Relaxed structures from a DFT study of Re vacancy in Al6Re (Cmcm)

They can include metastable forms and reference structures, such as a clean host or a free molecule. Learned potentials proposed many of the starting structures, and made any amorphous part.

A periodic cell (96 Al and 15 Re atoms), relaxed in r2SCAN:
111
Lattice="0 13.1459 0 -7.59 6.573 -8.9986 -7.59 -6.573 8.9986" pbc="T T T"
Al -7.591 12.229 -8.148
Al -7.591 18.894 -8.107
Al -8.958 14.521 -6.767
Al -6.223 14.521 -6.767
Re -7.591 16.727 -6.765
Al -8.955 7.929 -6.747
Al -6.227 7.929 -6.747
Re -7.591 10.131 -6.748
Al -7.591 5.707 -5.406
Al -7.591 12.296 -5.428
Al -10.064 6.559 -4.499
Al -5.117 6.558 -4.499
Al -8.911 9.867 -4.494
Al -6.27 9.867 -4.494
Al -10.049 13.178 -4.499
Al -5.133 13.179 -4.5
Al -8.915 16.422 -4.508
Al -6.266 16.422 -4.508
Al -11.399 10.742 -3.643
Al -3.782 10.742 -3.643
Al -11.322 4.126 -3.518
Al -3.859 4.126 -3.518
Al -7.591 7.432 -3.55
Al -7.591 14.005 -3.549
Al -12.762 1.919 -2.28
Al -2.419 1.92 -2.28
Al -8.955 5.225 -2.255
Al -6.226 5.225 -2.255
Al -10.014 8.492 -2.273
Al -5.167 8.492 -2.273
Al -8.96 11.788 -2.298
Al -6.221 11.788 -2.298
Re -11.38 12.866 -2.257
Re -3.801 12.867 -2.257
Al -10.003 1.922 -2.179
Al -5.179 1.922 -2.179
Re -7.591 3.016 -2.237
Re -11.391 6.295 -2.245
Re -3.79 6.295 -2.245
Al -12.756 8.488 -2.237
Al -2.425 8.488 -2.237
Re -7.59 9.577 -2.218
Al -11.43 10.7 -0.972
Al -3.751 10.7 -0.972
Al -11.398 4.18 -0.858
Al -3.783 4.18 -0.858
Al -7.591 0.916 -0.801
Al -7.591 7.449 -0.829
Al -12.723 0.016 -0.018
Al -2.458 0.016 -0.018
Al -13.859 3.221 -0.004
Al -1.322 3.221 -0.004
Al -8.915 3.38 0.009
Al -6.266 3.38 0.009
Al -10.04 6.546 0.03
Al -5.141 6.545 0.03
Al -12.707 6.623 0.01
Al -2.475 6.623 0.01
Al -13.851 9.882 -0.012
Al -8.956 9.873 -0.002
Al -6.225 9.873 -0.002
Al -1.331 9.882 -0.012
Al -10.048 13.076 0.003
Al -5.133 13.076 0.002
Al -11.378 2.404 0.897
Al -3.803 2.404 0.898
Al -11.338 9.014 0.929
Al -3.843 9.014 0.929
Al -7.591 12.114 0.884
Al -7.591 5.826 1.143
Re -11.395 0.272 2.24
Re -3.786 0.272 2.24
Al -8.981 1.341 2.182
Al -6.2 1.341 2.182
Al -12.756 4.647 2.227
Al -2.425 4.647 2.227
Al -12.768 11.226 2.241
Al -9.998 11.241 2.229
Al -5.183 11.241 2.229
Al -2.413 11.226 2.241
Re -7.591 3.554 2.268
Al -10.002 4.662 2.331
Al -5.179 4.662 2.331
Re -11.386 6.861 2.26
Re -3.795 6.861 2.26
Al -8.988 8.092 2.303
Al -6.193 8.091 2.303
Al -7.591 -0.957 3.528
Al -11.439 2.399 3.581
Al -3.742 2.399 3.581
Al -11.348 9.033 3.569
Al -3.834 9.033 3.569
Al -7.591 5.347 4.086
Al -8.973 -3.133 4.509
Al -6.208 -3.133 4.509
Al -10.033 -0.023 4.486
Al -5.148 -0.023 4.486
Al -8.958 3.06 4.473
Al -6.223 3.06 4.473
Al -10.055 6.579 4.492
Al -5.127 6.579 4.492
Al -7.591 7.722 4.99
Al -7.591 0.786 5.45
Re -7.59 -3.55 6.713
Re -7.591 3.013 6.705
Al -8.968 5.218 6.719
Al -6.213 5.218 6.719
Al -8.962 -1.348 6.846
Al -6.219 -1.348 6.846
Al -7.591 7.367 7.894
Al -7.591 0.94 8.154

A periodic cell (96 Al and 15 Re atoms), relaxed in r2SCAN:
111
Lattice="0 13.1459 0 -7.59 6.573 -8.9986 -7.59 -6.573 8.9986" pbc="T T T"
Al -7.59 12.254 -8.11
Al -7.591 18.884 -8.093
Al -8.958 14.524 -6.766
Al -6.223 14.524 -6.765
Al -8.956 7.935 -6.746
Al -6.226 7.935 -6.746
Re -7.591 10.136 -6.742
Re -7.591 16.728 -6.748
Al -7.591 5.719 -5.386
Al -7.591 12.296 -5.41
Al -10.06 6.596 -4.488
Al -5.121 6.596 -4.487
Al -8.916 9.849 -4.492
Al -6.265 9.849 -4.492
Al -10.049 13.189 -4.496
Al -5.132 13.188 -4.495
Al -8.915 16.391 -4.51
Al -6.267 16.39 -4.51
Al -11.382 10.74 -3.631
Al -3.799 10.74 -3.631
Al -11.298 4.126 -3.522
Al -3.882 4.126 -3.522
Al -7.59 7.428 -3.505
Al -7.59 13.982 -3.502
Al -12.766 8.488 -2.281
Al -10.023 8.504 -2.251
Al -5.158 8.504 -2.251
Al -2.415 8.488 -2.281
Al -8.968 11.819 -2.282
Al -6.212 11.819 -2.282
Re -11.413 12.872 -2.271
Re -3.768 12.872 -2.271
Al -12.749 1.94 -2.249
Al -9.986 1.884 -2.167
Al -5.195 1.884 -2.167
Al -2.432 1.94 -2.249
Re -7.59 3.001 -2.245
Al -8.943 5.222 -2.235
Al -6.237 5.221 -2.235
Re -11.382 6.294 -2.241
Re -3.798 6.294 -2.241
Re -7.59 9.608 -2.22
Al -11.471 10.723 -0.965
Al -3.71 10.724 -0.965
Al -11.392 4.17 -0.864
Al -3.789 4.17 -0.864
Al -7.59 7.561 -0.761
Al -7.59 0.8 -0.689
Al -8.986 10.008 -0.072
Al -6.195 10.006 -0.072
Al -12.712 0.03 -0.017
Al -2.469 0.03 -0.017
Al -13.855 3.256 0.002
Al -8.92 3.265 -0.005
Al -6.262 3.264 -0.005
Al -1.326 3.256 0.002
Al -10.058 6.536 0.001
Al -5.123 6.536 0.001
Al -12.72 6.606 0.005
Al -2.462 6.605 0.005
Al -13.853 9.861 0.012
Al -1.328 9.861 0.012
Al -10.02 13.063 0.01
Al -5.161 13.064 0.01
Al -11.387 2.396 0.897
Al -3.794 2.397 0.897
Al -7.591 5.643 0.862
Al -11.337 8.994 0.895
Al -3.844 8.993 0.895
Re -11.401 0.281 2.248
Re -3.781 0.281 2.248
Al -8.959 1.316 2.21
Al -6.223 1.316 2.21
Re -7.591 3.543 2.243
Re -11.4 6.847 2.25
Re -3.781 6.847 2.25
Al -8.99 7.817 2.249
Al -6.191 7.817 2.248
Al -7.591 10.077 2.178
Al -10.068 11.263 2.219
Al -5.113 11.262 2.219
Al -12.76 4.638 2.252
Al -10.02 4.634 2.252
Al -5.162 4.634 2.252
Al -2.421 4.638 2.252
Al -12.796 11.244 2.251
Al -2.386 11.245 2.251
Al -7.591 -0.784 3.463
Al -11.311 9.036 3.545
Al -3.87 9.036 3.545
Al -11.378 2.4 3.592
Al -3.803 2.401 3.593
Al -7.591 5.619 3.669
Al -8.973 -3.119 4.55
Al -6.207 -3.119 4.55
Al -10.028 -0.061 4.49
Al -5.154 -0.061 4.49
Al -8.921 3.236 4.493
Al -6.261 3.236 4.493
Al -10.064 6.543 4.488
Al -5.118 6.543 4.488
Al -7.591 7.579 5.234
Al -7.591 0.852 5.433
Re -7.59 -3.538 6.717
Al -8.942 5.228 6.713
Al -6.238 5.228 6.713
Al -8.961 -1.335 6.831
Al -6.22 -1.335 6.831
Re -7.591 3.02 6.755
Al -7.59 -5.728 7.989
Al -7.591 0.909 8.13

A periodic cell (96 Al and 15 Re atoms), relaxed in r2SCAN:
111
Lattice="0 13.1459 0 -7.59 6.573 -8.9986 -7.59 -6.573 8.9986" pbc="T T T"
Al -7.584 18.861 -8.062
Al -7.592 12.302 -8.033
Al -8.949 7.933 -6.814
Al -6.226 7.926 -6.793
Al -8.967 14.515 -6.759
Al -6.231 14.527 -6.789
Re -7.591 10.134 -6.736
Re -7.619 16.725 -6.732
Al -7.603 5.72 -5.32
Al -7.563 12.208 -5.296
Al -5.13 6.601 -4.494
Al -8.953 9.792 -4.494
Al -6.247 9.822 -4.499
Al -10.034 13.153 -4.467
Al -5.12 13.271 -4.488
Al -8.919 16.384 -4.507
Al -6.263 16.385 -4.515
Al -10.043 6.752 -4.44
Al -3.815 10.764 -3.669
Al -11.318 4.183 -3.578
Al -3.853 4.094 -3.497
Al -7.583 7.582 -3.474
Al -11.324 10.658 -3.517
Al -7.623 13.985 -3.493
Al -6.167 11.763 -2.424
Re -7.597 3.053 -2.253
Al -6.192 5.244 -2.258
Al -8.971 5.279 -2.288
Re -3.77 6.285 -2.27
Al -12.762 8.529 -2.253
Al -5.162 8.46 -2.293
Al -2.417 8.488 -2.296
Re -11.386 12.873 -2.256
Re -3.771 12.878 -2.258
Al -12.747 1.921 -2.223
Al -10.015 1.919 -2.187
Al -5.179 1.911 -2.153
Al -2.428 1.938 -2.185
Re -11.412 6.307 -2.244
Al -8.955 11.524 -2.134
Al -10 8.542 -2.032
Al -3.825 10.66 -1.038
Al -11.43 4.164 -0.907
Al -11.276 10.739 -0.881
Al -3.785 4.237 -0.818
Al -7.611 1.018 -0.748
Al -7.663 7.744 -0.74
Al -6.303 9.945 -0.238
Al -13.863 3.275 0.008
Al -6.255 3.333 -0.011
Al -1.32 3.308 0.003
Al -8.958 3.396 -0.015
Al -10.071 6.445 -0.007
Al -12.723 6.633 0.01
Al -2.481 6.632 -0.003
Al -5.166 6.662 -0.032
Al -13.818 9.86 0.009
Al -1.349 9.883 0.009
Al -10.032 13.038 -0.013
Al -12.71 13.116 -0.012
Al -5.151 13.076 -0.006
Al -2.468 13.079 -0.001
Re -8.94 9.919 0.077
Al -7.601 12.096 0.71
Al -3.784 2.345 0.796
Al -11.379 2.377 0.845
Al -7.581 5.681 0.856
Al -11.257 8.954 0.884
Al -3.926 9.079 1.008
Al -9.043 7.877 2.04
Al -10.08 11.197 2.104
Re -11.416 0.277 2.239
Al -8.986 1.313 2.167
Al -6.184 1.345 2.235
Re -7.592 3.52 2.234
Al -12.763 4.626 2.234
Al -5.171 4.659 2.171
Al -2.419 4.651 2.22
Re -3.782 6.854 2.248
Al -7.519 9.95 2.231
Al -5.131 11.298 2.233
Re -3.762 0.304 2.261
Al -10.028 4.625 2.271
Re -11.413 6.822 2.264
Al -12.79 11.205 2.278
Al -2.405 11.25 2.335
Al -6.185 7.727 2.479
Al -7.579 -0.875 3.518
Al -11.363 2.417 3.534
Al -3.837 2.505 3.477
Al -11.359 9.051 3.521
Al -3.847 8.967 3.644
Al -7.635 5.597 3.669
Al -8.963 -3.225 4.548
Al -10.035 -0.066 4.451
Al -5.132 -0.023 4.491
Al -8.913 3.191 4.487
Al -6.244 3.297 4.516
Al -5.086 6.394 4.515
Al -10.048 6.617 4.48
Al -6.213 -3.189 4.581
Al -7.538 7.518 5.309
Al -7.58 0.853 5.421
Re -7.586 -3.552 6.745
Re -7.612 3.014 6.747
Al -8.951 5.223 6.69
Al -8.956 -1.346 6.794
Al -6.233 -1.332 6.822
Al -6.217 5.196 6.78
Al -7.6 -5.729 8.046
Al -7.603 0.907 8.129

A periodic cell (96 Al and 15 Re atoms), relaxed in r2SCAN:
111
Lattice="0 13.1459 0 -7.59 6.573 -8.9986 -7.59 -6.573 8.9986" pbc="T T T"
Al -7.582 12.279 -8.057
Al -7.583 18.826 -8.117
Al -8.952 7.917 -6.82
Al -6.225 7.918 -6.787
Al -6.222 14.526 -6.777
Re -7.615 16.706 -6.754
Re -7.588 10.121 -6.724
Al -8.931 14.491 -6.737
Al -7.603 5.718 -5.42
Al -7.567 12.225 -5.335
Al -5.129 6.57 -4.498
Al -10.041 6.74 -4.452
Al -8.971 9.723 -4.529
Al -6.235 9.816 -4.534
Al -10.046 13.172 -4.461
Al -5.109 13.249 -4.5
Al -8.913 16.423 -4.507
Al -6.263 16.429 -4.523
Al -11.302 4.178 -3.571
Al -3.822 10.72 -3.605
Al -7.621 14.04 -3.579
Al -3.886 4.092 -3.489
Al -7.564 7.375 -3.479
Al -11.329 10.661 -3.514
Al -6.189 11.911 -2.415
Re -7.592 3.036 -2.257
Al -8.95 5.268 -2.295
Re -3.758 6.276 -2.268
Al -5.111 8.437 -2.306
Al -12.779 8.523 -2.293
Al -2.394 8.476 -2.269
Re -11.41 12.892 -2.253
Al -12.754 1.938 -2.236
Al -10.018 1.931 -2.175
Al -5.184 1.908 -2.176
Al -2.433 1.928 -2.186
Al -6.222 5.269 -2.188
Re -11.408 6.301 -2.245
Re -3.783 12.862 -2.247
Al -7.609 9.616 -2.145
Al -9.025 11.817 -2.121
Al -10.063 8.491 -1.952
Al -3.95 10.669 -0.957
Al -11.438 4.17 -0.897
Al -11.301 10.754 -0.884
Al -7.643 0.991 -0.775
Al -3.799 4.229 -0.813
Al -5.145 0.016 0.004
Al -13.861 3.264 0.008
Al -6.262 3.292 -0.001
Al -1.322 3.314 0.001
Al -8.94 3.419 -0.015
Al -10.046 6.43 -0.026
Al -12.712 6.637 0.006
Al -2.465 6.588 0.009
Al -5.149 6.692 -0.033
Al -13.81 9.837 0
Al -1.346 9.896 -0.009
Re -8.956 9.988 0.044
Al -10.025 13.016 0.04
Al -12.71 13.142 -0.008
Al -2.473 13.068 0.003
Al -6.312 9.398 0.056
Al -7.508 12.026 0.647
Al -7.553 5.754 0.66
Al -11.367 2.38 0.841
Al -3.77 2.363 0.828
Al -11.242 8.963 0.878
Al -3.776 9.033 1.018
Al -9.029 7.838 1.929
Al -5.187 4.688 2.129
Al -10.085 11.216 2.116
Re -11.413 0.288 2.245
Al -8.971 1.33 2.169
Re -7.593 3.55 2.236
Al -12.752 4.626 2.205
Al -2.421 4.621 2.224
Al -10.015 4.654 2.235
Al -5.131 11.269 2.183
Re -3.77 0.298 2.256
Al -6.198 1.361 2.272
Re -11.425 6.831 2.264
Re -3.727 6.832 2.277
Al -6.121 7.767 2.337
Al -7.599 9.951 2.268
Al -12.789 11.202 2.252
Al -2.406 11.248 2.335
Al -7.574 -0.853 3.491
Al -11.346 2.434 3.527
Al -3.871 2.485 3.5
Al -7.635 5.724 3.507
Al -11.339 9.054 3.518
Al -3.853 8.967 3.647
Al -10.031 -0.078 4.451
Al -5.131 -0.069 4.482
Al -8.906 3.261 4.496
Al -6.263 3.371 4.515
Al -5.109 6.419 4.498
Al -10.048 6.612 4.474
Al -8.971 -3.209 4.57
Al -6.22 -3.181 4.574
Al -7.579 0.866 5.402
Al -7.552 7.468 5.364
Re -7.59 -3.554 6.741
Re -7.615 3.018 6.745
Al -8.97 5.211 6.741
Al -8.95 -1.344 6.8
Al -6.235 -1.331 6.831
Al -6.227 5.2 6.808
Al -7.607 -5.706 8.069
Al -7.594 0.9 8.12

A periodic cell (96 Al and 15 Re atoms), relaxed in r2SCAN:
111
Lattice="0 13.1459 0 -7.59 6.573 -8.9986 -7.59 -6.573 8.9986" pbc="T T T"
Al -7.615 12.202 -8.177
Al -7.716 18.888 -8.105
Al -6.239 7.916 -6.768
Al -8.944 7.951 -6.761
Re -7.596 10.122 -6.757
Al -8.988 14.489 -6.766
Al -6.249 14.501 -6.771
Re -7.631 16.702 -6.768
Al -7.695 5.719 -5.44
Al -7.607 12.279 -5.435
Al -5.146 6.52 -4.517
Al -8.95 9.758 -4.505
Al -6.3 9.848 -4.477
Al -10.066 13.195 -4.492
Al -5.142 13.175 -4.5
Al -8.917 16.3 -4.485
Al -6.284 16.435 -4.506
Al -10.004 6.696 -4.419
Al -11.273 4.222 -3.692
Al -11.4 10.736 -3.671
Al -3.79 10.702 -3.591
Al -3.884 4.111 -3.508
Al -7.526 7.386 -3.456
Al -7.591 13.984 -3.544
Al -2.433 1.922 -2.391
Al -12.733 1.959 -2.429
Re -11.414 6.286 -2.271
Re -3.801 6.292 -2.267
Al -2.443 8.484 -2.267
Al -8.993 11.77 -2.344
Al -6.255 11.772 -2.34
Re -11.396 12.853 -2.253
Al -5.19 1.925 -2.199
Re -7.594 2.999 -2.213
Al -8.96 5.206 -2.23
Al -6.222 5.208 -2.218
Al -12.766 8.496 -2.181
Al -10.032 8.492 -2.18
Al -5.158 8.519 -2.159
Re -7.62 9.572 -2.2
Re -3.826 12.855 -2.23
Al -10.015 1.908 -2.148
Al -11.414 4.112 -0.968
Al -11.449 10.692 -0.968
Al -3.723 10.728 -0.89
Al -7.626 0.887 -0.79
Al -3.773 4.216 -0.815
Al -7.61 7.493 -0.733
Al -2.409 0.196 -0.116
Al -1.366 3.108 -0.014
Al -13.88 3.209 -0.038
Al -8.937 3.382 0.019
Al -6.279 3.4 0.015
Al -10.071 6.496 0.031
Al -12.723 6.602 0.006
Al -5.156 6.572 0.029
Al -2.49 6.665 -0.01
Al -1.357 9.803 -0.014
Al -13.881 9.898 -0.021
Al -8.994 9.888 0.014
Al -6.235 9.893 0.001
Al -5.193 12.949 -0.014
Al -12.752 13.134 -0.01
Al -10.078 13.064 0.012
Al -3.868 2.323 0.871
Al -11.39 2.429 0.908
Al -11.389 8.988 0.913
Al -7.543 12.087 0.947
Al -3.929 9 0.957
Al -7.607 5.824 1.187
Al -6.295 1.356 2.078
Al -3.822 0.007 2.233
Re -11.446 0.271 2.227
Al -8.996 1.268 2.161
Al -12.779 4.643 2.22
Al -2.417 4.61 2.199
Re -5.299 11.022 2.23
Al -12.802 11.217 2.234
Al -10.025 11.259 2.227
Re -7.627 3.556 2.274
Re -11.402 6.844 2.259
Re -3.8 6.802 2.252
Al -9.018 8.106 2.269
Al -6.196 8.176 2.292
Al -10.024 4.647 2.355
Al -5.233 4.645 2.364
Al -2.473 10.998 2.375
Al -7.524 -0.971 3.465
Al -3.764 2.324 3.554
Al -11.483 2.405 3.565
Al -11.386 9.017 3.572
Al -3.937 8.959 3.607
Al -7.604 5.2 4.264
Al -10.062 -0.024 4.448
Al -6.211 2.912 4.424
Al -8.992 2.956 4.431
Al -9.007 -3.117 4.487
Al -6.221 -3.131 4.483
Al -5.206 -0.06 4.51
Al -10.071 6.55 4.491
Al -5.157 6.567 4.483
Al -7.62 7.717 4.897
Al -7.65 0.729 5.47
Re -7.596 3.012 6.645
Re -7.607 -3.557 6.67
Al -6.189 5.182 6.728
Al -8.987 5.205 6.768
Al -8.994 -1.375 6.897
Al -6.248 -1.362 6.86
Al -7.512 7.358 7.821
Al -7.59 0.946 8.152

A periodic cell (96 Al and 15 Re atoms), relaxed in r2SCAN:
111
Lattice="0 13.1459 0 -7.59 6.573 -8.9986 -7.59 -6.573 8.9986" pbc="T T T"
Al -7.564 12.279 -8.123
Al -7.62 18.943 -8.082
Al -8.949 7.972 -6.784
Al -6.198 7.958 -6.761
Re -7.543 10.152 -6.77
Al -6.203 14.561 -6.786
Re -7.594 16.78 -6.742
Al -8.974 14.594 -6.649
Al -7.645 5.814 -5.431
Al -7.459 12.285 -5.433
Al -9.942 12.834 -4.565
Al -6.232 3.339 -4.529
Al -8.907 3.357 -4.52
Al -5.104 6.617 -4.487
Al -9.94 6.869 -4.456
Al -8.895 9.838 -4.509
Al -6.235 9.843 -4.487
Al -5.069 13.235 -4.508
Al -11.33 4.537 -4.269
Al -7.569 14.078 -3.662
Al -3.862 4.162 -3.476
Al -11.331 10.618 -3.526
Al -3.748 10.717 -3.549
Al -7.479 7.423 -3.402
Al -6.175 11.848 -2.354
Al -5.125 1.933 -2.268
Al -12.726 1.97 -2.274
Al -2.386 1.958 -2.336
Re -7.526 3.046 -2.262
Al -8.938 5.223 -2.321
Re -11.356 6.314 -2.329
Al -2.374 8.528 -2.289
Al -8.909 11.838 -2.279
Re -11.339 12.908 -2.336
Al -9.922 1.942 -2.192
Re -3.764 6.346 -2.216
Al -12.72 8.52 -2.165
Al -5.106 8.573 -2.195
Re -7.556 9.645 -2.196
Re -3.746 12.881 -2.237
Al -6.19 5.274 -2.116
Al -9.96 8.512 -2.135
Al -11.346 4.087 -1.155
Al -7.534 0.881 -0.954
Al -11.434 10.841 -0.87
Al -3.64 10.739 -0.823
Al -3.754 4.281 -0.732
Al -7.567 7.645 -0.639
Al -2.343 0.115 -0.089
Al -10.022 0.023 -0.01
Al -12.703 0.074 -0.042
Al -6.205 3.181 -0.001
Al -1.288 3.184 -0.026
Al -13.812 3.317 -0.043
Al -8.89 3.332 -0.025
Al -10.029 6.43 -0.028
Al -12.663 6.553 -0.019
Al -5.071 6.775 0.044
Al -2.438 6.756 0.029
Al -13.844 9.961 0.028
Al -8.943 10.064 -0.041
Al -6.118 10.051 -0.032
Al -1.331 9.858 0.073
Al -5.076 13.012 0.054
Al -3.756 2.251 0.829
Al -11.345 2.485 0.867
Al -7.517 5.614 0.867
Al -11.309 8.988 0.862
Al -7.539 12.324 0.962
Al -4.017 9.297 1.463
Al -5.139 4.625 2.147
Al -2.366 4.627 2.126
Al -2.507 -1.552 2.215
Re -11.406 0.331 2.222
Al -8.945 1.307 2.247
Al -6.083 1.286 2.173
Re -7.542 3.481 2.232
Al -9.969 4.64 2.242
Al -12.711 4.666 2.225
Re -11.347 6.868 2.236
Al -8.929 7.76 2.195
Al -12.784 11.298 2.239
Al -10.029 11.337 2.23
Re -5.396 -1.647 2.306
Re -3.735 6.861 2.291
Al -7.534 9.975 2.253
Al -6.17 7.689 2.488
Al -3.745 2.38 3.484
Al -11.3 9.073 3.541
Al -7.528 -0.83 3.588
Al -11.357 2.45 3.565
Al -7.603 5.532 3.693
Al -3.741 8.503 4.314
Al -5.148 0.163 4.443
Al -6.099 -3.224 4.476
Al -10.031 -0.032 4.484
Al -8.878 3.218 4.49
Al -6.175 3.18 4.474
Al -5.1 6.22 4.47
Al -10.03 6.545 4.484
Al -8.972 -3.058 4.552
Al -7.526 7.649 5.091
Al -7.582 0.884 5.48
Re -7.562 -3.506 6.675
Al -6.179 -1.318 6.745
Al -8.907 5.243 6.666
Re -7.543 3.048 6.761
Al -6.193 5.237 6.76
Al -8.94 -1.301 6.897
Al -7.501 -5.733 7.876
Al -7.532 0.952 8.162

A periodic cell (192 Al and 32 Re atoms), relaxed in r2SCAN:
224
Lattice="0 -13.1459 -8.9986 0 13.1459 -8.9986 15.1801 0 8.9986" pbc="T T T"
Al 0 -0.867 -17.089
Re 0 -3.005 -15.748
Al 1.37 1.365 -15.748
Al 0 -0.867 -14.406
Al 1.33 -3.286 -13.498
Al 2.465 0 -13.498
Al 5.125 0 -13.498
Al 1.33 3.286 -13.498
Al 0 -5.706 -12.59
Al 3.795 -2.42 -12.59
Al 0 0.867 -12.59
Al 7.59 0.867 -12.59
Al 3.795 4.153 -12.59
Al 0 7.44 -12.59
Al 1.37 -7.938 -11.248
Al 2.425 -4.651 -11.248
Al 5.165 -4.651 -11.248
Re 0 -3.568 -11.248
Al 1.37 -1.365 -11.248
Al 6.22 -1.365 -11.248
Al 8.96 -1.365 -11.248
Re 3.795 -0.282 -11.248
Al 2.425 1.922 -11.248
Al 5.165 1.922 -11.248
Re 0 3.005 -11.248
Re 7.59 3.005 -11.248
Al 1.37 5.208 -11.248
Re 3.795 6.291 -11.248
Re 0 9.578 -11.248
Al 0 -5.706 -9.906
Al 3.795 -2.42 -9.906
Al 0 0.867 -9.906
Al 7.59 0.867 -9.906
Al 3.795 4.153 -9.906
Al 0 7.44 -9.906
Al 1.33 -9.859 -8.999
Al 2.465 -6.573 -8.999
Al 5.125 -6.573 -8.999
Al 1.33 -3.286 -8.999
Al 6.26 -3.287 -8.999
Al 8.92 -3.287 -8.999
Al 2.465 0 -8.999
Al 5.125 0 -8.999
Al 10.055 0 -8.999
Al 12.715 0 -8.999
Al 1.33 3.286 -8.999
Al 6.26 3.287 -8.999
Al 8.92 3.287 -8.999
Al 2.465 6.573 -8.999
Al 5.125 6.573 -8.999
Al 1.33 9.859 -8.999
Al 3.795 -10.726 -8.091
Al 0 -7.44 -8.091
Al 7.59 -7.44 -8.091
Al 3.795 -4.153 -8.091
Al 11.385 -4.153 -8.091
Al 0 -0.867 -8.091
Al 7.59 -0.867 -8.091
Al 3.795 2.419 -8.091
Al 11.385 2.42 -8.091
Al 0 5.706 -8.091
Al 7.59 5.706 -8.091
Al 3.795 8.992 -8.091
Re 3.795 -12.864 -6.749
Re 0 -9.578 -6.749
Re 7.59 -9.578 -6.749
Al 2.425 -8.495 -6.749
Al 5.165 -8.495 -6.749
Re 3.795 -6.291 -6.749
Re 11.385 -6.291 -6.749
Al 1.37 -5.208 -6.749
Al 6.22 -5.208 -6.749
Al 8.96 -5.208 -6.749
Re 0 -3.005 -6.749
Re 7.59 -3.005 -6.749
Al 2.425 -1.922 -6.749
Al 5.165 -1.922 -6.749
Al 10.015 -1.922 -6.749
Al 12.755 -1.922 -6.749
Re 3.795 0.282 -6.749
Re 11.385 0.282 -6.749
Al 1.37 1.365 -6.749
Al 6.22 1.365 -6.749
Al 8.96 1.365 -6.749
Al 13.81 1.365 -6.749
Re 0 3.568 -6.749
Re 7.59 3.568 -6.749
Al 2.425 4.651 -6.749
Al 5.165 4.651 -6.749
Al 10.015 4.651 -6.749
Al 12.755 4.651 -6.749
Re 3.795 6.855 -6.749
Al 1.37 7.938 -6.749
Al 6.22 7.938 -6.749
Al 8.96 7.938 -6.749
Al 2.425 11.224 -6.749
Al 5.165 11.224 -6.749
Al 3.795 -10.726 -5.407
Al 0 -7.44 -5.407
Al 7.59 -7.44 -5.407
Al 3.795 -4.153 -5.407
Al 11.385 -4.153 -5.407
Al 0 -0.867 -5.407
Al 7.59 -0.867 -5.407
Al 3.795 2.42 -5.407
Al 11.385 2.42 -5.407
Al 0 5.706 -5.407
Al 7.59 5.706 -5.407
Al 3.795 8.992 -5.407
Al 6.26 -9.859 -4.499
Al 8.92 -9.859 -4.499
Al 2.465 -6.573 -4.499
Al 5.125 -6.573 -4.499
Al 10.055 -6.573 -4.499
Al 12.715 -6.573 -4.499
Al 1.33 -3.286 -4.499
Al 6.26 -3.287 -4.499
Al 8.92 -3.286 -4.499
Al 13.85 -3.286 -4.499
Al 2.465 0 -4.499
Al 5.125 0 -4.499
Al 10.055 0 -4.499
Al 12.715 0 -4.499
Al 1.33 3.286 -4.499
Al 6.26 3.287 -4.499
Al 8.92 3.287 -4.499
Al 13.85 3.286 -4.499
Al 2.465 6.573 -4.499
Al 5.125 6.573 -4.499
Al 10.055 6.573 -4.499
Al 12.715 6.573 -4.499
Al 6.26 9.859 -4.499
Al 8.92 9.859 -4.499
Al 11.385 -8.992 -3.591
Al 7.59 -5.706 -3.592
Al 3.795 -2.419 -3.591
Al 11.385 -2.419 -3.591
Al 0 0.867 -3.592
Al 7.59 0.867 -3.592
Al 3.795 4.153 -3.592
Al 11.385 4.153 -3.591
Al 7.59 7.44 -3.591
Al 11.385 10.726 -3.591
Al 10.015 -11.224 -2.25
Al 12.755 -11.224 -2.25
Al 6.22 -7.938 -2.25
Al 8.96 -7.938 -2.25
Al 13.81 -7.938 -2.25
Re 11.385 -6.855 -2.25
Al 2.425 -4.651 -2.25
Al 5.165 -4.651 -2.25
Al 10.015 -4.651 -2.25
Al 12.755 -4.651 -2.25
Re 7.59 -3.568 -2.25
Al 1.37 -1.365 -2.25
Al 6.22 -1.365 -2.25
Al 8.96 -1.365 -2.25
Al 13.81 -1.365 -2.25
Re 3.795 -0.282 -2.25
Re 11.385 -0.282 -2.25
Al 2.425 1.922 -2.25
Al 5.165 1.922 -2.25
Al 10.015 1.922 -2.25
Al 12.755 1.922 -2.25
Re 0 3.005 -2.25
Re 7.59 3.005 -2.25
Al 6.22 5.208 -2.25
Al 8.96 5.208 -2.25
Al 13.81 5.208 -2.25
Re 3.795 6.291 -2.25
Re 11.385 6.291 -2.25
Al 10.015 8.495 -2.25
Al 12.755 8.495 -2.25
Re 7.59 9.578 -2.25
Re 11.385 12.864 -2.25
Al 11.385 -8.992 -0.908
Al 7.59 -5.706 -0.908
Al 3.795 -2.419 -0.908
Al 11.385 -2.42 -0.908
Al 0 0.867 -0.908
Al 7.59 0.867 -0.908
Al 3.795 4.153 -0.908
Al 11.385 4.153 -0.908
Al 7.59 7.44 -0.908
Al 11.385 10.726 -0.908
Al 13.85 -9.859 0
Al 10.055 -6.573 0
Al 12.715 -6.573 0
Al 6.26 -3.287 0
Al 8.92 -3.287 0
Al 13.85 -3.287 0
Al 2.465 0 0
Al 5.125 0 0
Al 10.055 0 0
Al 12.715 0 0
Al 6.26 3.287 0
Al 8.92 3.287 0
Al 13.85 3.287 0
Al 10.055 6.573 0
Al 12.715 6.573 0
Al 13.85 9.859 0
Al 11.385 -4.153 0.908
Al 7.59 -0.867 0.908
Al 11.385 2.42 0.908
Re 11.385 -6.291 2.25
Al 13.81 -5.208 2.25
Re 7.59 -3.005 2.25
Al 10.015 -1.922 2.25
Al 12.755 -1.922 2.25
Re 11.385 0.282 2.25
Al 6.22 1.365 2.25
Al 8.96 1.365 2.25
Al 13.81 1.365 2.25
Al 10.015 4.651 2.25
Al 12.755 4.651 2.25
Al 13.81 7.938 2.25
Al 11.385 -4.153 3.592
Al 7.59 -0.867 3.592
Al 11.385 2.42 3.592
Al 13.85 -3.286 4.499
Al 10.055 0 4.499
Al 12.715 0 4.499
Al 13.85 3.287 4.499
Al 13.81 -1.365 6.749
